Crystal record: Sn2MoWO8 (Pmm2)

Sn2MoWO8 was built from SnMoO4 (I41md; itself a constructed crystal) by making a 2 + 2 superlattice of Mo and W (001) planes.

How was it computed?
The geometry is from r2SCAN (VASP, 520 eV cutoff) under symmetry constraints. Values from PBEsol (VASP) follow a separate relaxation.

Computing times, on virtual CPUs of a shared Intel Xeon server
Method | k-points | One run
r2SCAN (VASP) | 5×5×5 | 3.9 min on 16 CPUs
PBEsol (VASP) | 5×5×5 | 2.8 min on 8 CPUs
One run is the wall time to compute the 24-atom cell from scratch, at fixed geometry with those k-points, plus any analysis of its bands, orbitals and charges, which differs between methods.

Optical values are for the mean permittivity over polarisations, from direct transitions, broadened by 0.1 eV or more, and lack excitons, local fields and phonons. They have a k-mesh of their own (8×8×8), which can leave them a few per cent off. Free electrons have Gaussian fillings of 0.2 eV here, and an assumed damping of 0.1 eV. In tests on known metals, the reflectance of orange or red light was typically 5 points off, but up to 30 in coloured ones such as copper and gold. A good reflector's index mostly follows from the damping, and can be several times off. In tests on known crystals, the index and extinction at 193 nm were typically 0.1 off, and at times 0.6. The density of states is a broadened average over interpolated bands, and can be 20% or more from the value at the Fermi level itself.

Where are the atoms?
The crystal is orthorhombic (Pmm2). Its primitive cell in POSCAR format:
Sn2MoWO8
1.0
0 0 -6.4619
0 -6.6494 0
-6.6514 0 0
O W Mo Sn
16 2 2 4
Direct
0.9891 0.1885 0
0.4935 0.6922 0.5
0.7381 0.5 0.8106
0.2429 0 0.3082
0.9891 0.8115 0
0.4935 0.3078 0.5
0.7381 0.5 0.1894
0.2429 0 0.6918
0.5142 0.1986 0
0.0094 0.6982 0.5
0.7538 0 0.2976
0.2681 0.5 0.8052
0.5142 0.8014 0
0.0094 0.3018 0.5
0.7538 0 0.7024
0.2681 0.5 0.1948
0.7521 0 0
0.4988 0.5 0
0.2472 0.5 0.5
0.9992 0 0.5
0.7463 0.5 0.5
0.249 0 0
0.9978 0.5 0
0.4957 0 0.5

What does the calculation predict?
Property | r2SCAN | PBEsol
Formation energy (eV/atom) | −1.843 | −1.771
Volume per atom (Å³) | 11.91 | 12.03
Reflectance at 589 nm (%) | 7.2 | 13.6
Refractive index at 589 nm | 1.33 | 0.98
Extinction coefficient at 193 nm | 0.88 | 1.04
Density of states within 0.4 eV of E_F (states/eV per atom) | 0.57 | 0.52

It has no band gap in r2SCAN, and the states at the Fermi level are mainly Mo d and W d. PBEsol+DMFT in the program w2dynamics has no result, as its moments came out too far above those with which the cell was relaxed.